Relaxed surfaces of Sr3SnO (Pm-3m)

Miller indices refer to the conventional cell with roughly a = 5.2 Å. A slab's termination, or an adsorbate's site, needn't be the most stable one. Unless it was free, the lattice is the bulk crystal's, which may come from another functional.

A (211) slab with N added as an adsorbate (1 N, 4 O, 4 Sn and 12 Sr atoms), relaxed in RPBE with the first 11 atoms held:
21
Lattice="7.4134 0 0 0 9.0796 0 0 0 23.9603" pbc="T T F"
Sr 7.292 0.109 6.171
Sr 3.525 2.649 7.603
Sn 7.22 3.077 7.64
O 7.22 7.596 7.778
Sr 1.593 6.082 8.434
Sr 5.413 6.106 8.412
O 3.513 4.436 9.407
Sn 3.503 9.034 9.762
Sr 7.212 9.041 9.78
Sr 1.667 3.011 10.733
Sr 5.373 3.042 10.728
Sr 3.404 6.087 11.693
Sn 7.105 6.052 11.807
O 7.21 1.689 11.959
Sr 5.198 0.084 12.93
Sr 1.497 8.711 13.382
N 6.815 7.357 13.557
O 3.532 7.518 13.615
Sn 3.594 3.128 13.817
Sr 7.393 3.202 13.841
Sr 5.019 6.24 14.835

A (211) slab with N added as an adsorbate (1 N, 4 O, 4 Sn and 12 Sr atoms), relaxed in RPBE with the first 11 atoms held:
21
Lattice="7.4134 0 0 0 9.0796 0 0 0 23.9603" pbc="T T F"
Sr 7.292 0.109 6.171
Sr 3.525 2.649 7.603
Sn 7.22 3.077 7.64
O 7.22 7.596 7.778
Sr 1.593 6.082 8.434
Sr 5.413 6.106 8.412
O 3.513 4.436 9.407
Sn 3.503 9.034 9.762
Sr 7.212 9.041 9.78
Sr 1.667 3.011 10.733
Sr 5.373 3.042 10.728
Sr 3.456 6.246 11.75
O 7.139 1.625 11.888
Sn 7.117 6.057 11.864
Sr 5.001 0.5 12.925
N 2.69 2.247 13.078
Sr 1.566 9.047 13.089
O 3.6 7.765 13.653
Sr 0.393 3.293 13.841
Sn 4.036 3.43 14.213
Sr 4.866 6.511 15.023

A (211) slab with N added as an adsorbate (1 N, 4 O, 4 Sn and 12 Sr atoms), relaxed in RPBE with the first 11 atoms held:
21
Lattice="7.4134 0 0 0 9.0796 0 0 0 23.9603" pbc="T T F"
Sr 7.292 0.109 6.171
Sr 3.525 2.649 7.603
Sn 7.22 3.077 7.64
O 7.22 7.596 7.778
Sr 1.593 6.082 8.434
Sr 5.413 6.106 8.412
O 3.513 4.436 9.407
Sn 3.503 9.034 9.762
Sr 7.212 9.041 9.78
Sr 1.667 3.011 10.733
Sr 5.373 3.042 10.728
Sr 3.454 6.172 11.637
Sn 7.086 6.189 11.627
O 7.206 1.406 11.727
Sr 5.342 0.184 12.968
Sr 1.475 8.848 13.262
O 3.554 7.672 13.556
Sn 3.674 3.253 13.81
N 7.029 6.975 13.785
Sr 0.598 4.681 14.281
Sr 4.838 6.327 14.9

A (211) slab (4 O, 4 Sn and 12 Sr atoms), relaxed in RPBE with the first 11 atoms held:
20
Lattice="7.4134 0 0 0 9.0796 0 0 0 23.9603" pbc="T T F"
Sr 7.292 0.109 6.171
Sr 3.525 2.649 7.603
Sn 7.22 3.077 7.64
O 7.22 7.596 7.778
Sr 1.593 6.082 8.434
Sr 5.413 6.106 8.412
O 3.513 4.436 9.407
Sn 3.503 9.034 9.762
Sr 7.212 9.041 9.78
Sr 1.667 3.011 10.733
Sr 5.373 3.042 10.728
Sr 3.507 6.091 11.679
Sn 7.212 6.098 11.701
O 7.225 1.615 12.05
Sr 1.714 9.025 13.048
Sr 5.308 9.049 13.026
O 3.524 7.535 13.68
Sn 3.517 2.973 13.819
Sr 7.237 3.401 13.858
Sr 3.607 5.942 15.287

A (110) slab with Sr2 beyond the crystal's formula (6 O, 6 Sn and 20 Sr atoms), relaxed in r2SCAN+rVV10:
32
Lattice="5.1212 0 0 0 14.4848 0 0 0 26.2636" pbc="T T F"
Sr 2.561 13.003 7.617
Sr 2.561 2.788 7.701
Sr 2.561 9.054 7.891
Sn 0 10.892 9.357
Sr 0 7.034 9.484
O 2.561 14.426 9.535
Sr 0 0.161 9.551
O 2.561 7.404 9.584
Sn 0 3.566 9.677
Sr 2.561 5.346 11.15
Sr 2.561 12.59 11.224
Sr 2.561 1.727 11.406
Sr 2.561 8.958 11.458
Sn 0 0 13.132
Sr 0 3.622 13.144
O 2.561 3.611 13.137
Sn 0 7.242 13.132
Sr 0 10.862 13.119
O 2.561 10.873 13.127
Sr 2.561 5.527 14.805
Sr 2.561 12.758 14.857
Sr 2.561 1.895 15.04
Sr 2.561 9.139 15.114
Sn 0 10.919 16.587
O 2.561 0.059 16.729
O 2.561 7.081 16.679
Sr 0 14.324 16.713
Sr 0 7.451 16.78
Sn 0 3.592 16.907
Sr 2.561 5.431 18.373
Sr 2.561 1.482 18.646
Sr 2.561 11.697 18.563

A (110) slab (4 O, 4 Sn and 12 Sr atoms), relaxed in r2SCAN+rVV10:
20
Lattice="5.1212 0 0 0 7.2424 0 0 0 29.8848" pbc="T T F"
Sr 2.561 2.251 8.073
Sr 0 7.132 9.435
O 2.561 0.266 9.51
Sn 0 3.53 9.646
Sr 2.561 5.364 11.122
Sr 2.561 1.705 11.476
Sr 0 3.669 13.144
Sn 0 7.206 13.123
O 2.561 3.63 13.151
Sr 2.561 1.811 14.942
Sr 2.561 5.432 14.942
Sr 0 7.195 16.741
O 2.561 7.234 16.734
Sn 0 3.658 16.762
Sr 2.561 1.916 18.409
Sr 2.561 5.5 18.763
Sn 0 0.091 20.239
O 2.561 3.356 20.374
Sr 0 3.732 20.45
Sr 2.561 1.37 21.812

A (110) slab with Sr4O2 beyond the crystal's formula (8 O, 6 Sn and 22 Sr atoms), relaxed in r2SCAN+rVV10:
36
Lattice="5.1212 0 0 0 14.4848 0 0 0 29.8848" pbc="T T F"
Sr 0 14.454 7.658
O 2.561 14.473 8.001
Sr 2.561 12.556 9.373
Sr 2.561 1.748 9.621
Sr 2.561 8.559 9.752
Sr 0 3.858 11.228
O 2.561 10.737 11.241
Sn 0 14.443 11.235
O 2.561 3.523 11.416
Sr 0 10.776 11.384
Sn 0 7.358 11.506
Sr 2.561 5.522 12.934
Sr 2.561 12.747 13.022
Sr 2.561 1.923 13.228
Sr 2.561 9.125 13.284
Sr 0 0.038 14.913
Sn 0 3.621 14.942
Sn 0 10.864 14.942
O 2.561 14.449 14.885
Sr 0 7.205 14.972
O 2.561 7.278 15
Sr 2.561 12.602 16.6
Sr 2.561 5.319 16.657
Sr 2.561 8.98 16.863
Sr 2.561 1.721 16.951
Sn 0 14.369 18.379
O 2.561 3.719 18.469
Sr 0 10.951 18.501
Sn 0 7.284 18.65
O 2.561 10.991 18.644
Sr 0 3.384 18.657
Sr 2.561 13.168 20.133
Sr 2.561 5.495 20.264
Sr 2.561 9.171 20.512
O 2.561 7.254 21.884
Sr 0 7.274 22.227

A (110) slab with Sn2Sr6 beyond the crystal's formula (4 O, 6 Sn and 18 Sr atoms), relaxed in r2SCAN+rVV10:
28
Lattice="8.8701 0 0 2.9567 8.3628 0 0 0 26.2636" pbc="T T F"
Sr 7.929 2.471 7.705
Sr 3.898 5.892 7.705
Sr 3.147 1.822 9.036
Sr 8.68 6.541 9.036
Sn 0 0 9.588
Sn 5.913 4.181 9.588
O 4.435 0 9.67
Sr 5.912 1.044 11.224
Sr 5.915 7.319 11.224
Sr 8.859 3.128 11.407
Sr 2.967 5.234 11.407
Sr 0 0 13.132
Sn 2.957 2.091 13.132
O 7.392 2.091 13.132
Sr 5.913 4.181 13.132
O 4.435 6.272 13.132
Sn 8.87 6.272 13.132
Sr 5.924 1.053 14.856
Sr 5.903 7.31 14.856
Sr 8.872 3.137 15.039
Sr 2.955 5.226 15.039
O 1.478 4.181 16.594
Sn 0 0 16.676
Sn 5.913 4.181 16.676
Sr 2.767 2.36 17.228
Sr 9.06 6.003 17.228
Sr 6.855 1.711 18.558
Sr 4.972 6.652 18.558

A (110) slab with Sr4O2 beyond the crystal's formula (8 O, 6 Sn and 22 Sr atoms), relaxed in r2SCAN+rVV10:
36
Lattice="5.1212 0 0 0 14.4848 0 0 0 29.8848" pbc="T T F"
Sr 2.561 12.261 8.126
Sr 0 7.611 9.228
O 2.561 14.25 9.625
Sr 0 14.483 9.56
O 2.561 7.355 9.658
Sn 0 11.03 9.733
Sr 2.561 5.542 11.087
Sr 2.561 9.143 11.208
Sr 2.561 1.773 11.261
Sr 2.561 12.756 11.585
O 2.561 3.579 13.038
Sn 0 7.235 13.032
Sr 0 3.616 13.122
Sn 0 0.055 13.182
Sr 0 10.858 13.225
O 2.561 10.906 13.276
Sr 2.561 5.475 14.748
Sr 2.561 1.811 14.942
Sr 2.561 9.053 14.942
Sr 2.561 12.631 15.136
O 2.561 7.2 16.608
Sn 0 3.567 16.703
Sr 0 7.248 16.66
Sr 0 0.005 16.763
O 2.561 0.042 16.847
Sn 0 10.871 16.853
Sr 2.561 5.35 18.299
Sr 2.561 1.848 18.624
Sr 2.561 8.963 18.677
Sr 2.561 12.564 18.798
Sn 0 7.076 20.152
O 2.561 10.751 20.227
Sr 0 3.623 20.325
O 2.561 3.856 20.259
Sr 0 10.495 20.657
Sr 2.561 5.845 21.759

A (110) slab with Sr6O2 beyond the crystal's formula (6 O, 4 Sn and 18 Sr atoms), relaxed in r2SCAN+rVV10:
28
Lattice="5.1212 0 0 0 14.4848 0 0 0 26.2636" pbc="T T F"
Sr 2.561 8.896 7.73
Sr 2.561 12.832 7.73
Sr 0 0.133 9.49
Sr 0 7.109 9.49
Sn 0 10.864 9.48
O 2.561 7.371 9.592
O 2.561 14.356 9.592
Sr 2.561 1.757 11.298
Sr 2.561 5.486 11.298
Sr 2.561 9.088 11.324
Sr 2.561 12.639 11.324
O 2.561 3.621 13.044
Sn 0 0 13.132
Sr 0 3.621 13.145
Sn 0 7.242 13.132
Sr 0 10.864 13.119
O 2.561 10.864 13.219
Sr 2.561 1.846 14.94
Sr 2.561 5.396 14.94
Sr 2.561 8.999 14.965
Sr 2.561 12.728 14.965
O 2.561 0.129 16.671
O 2.561 7.113 16.671
Sn 0 3.621 16.783
Sr 0 7.376 16.774
Sr 0 14.352 16.774
Sr 2.561 1.653 18.533
Sr 2.561 5.589 18.533
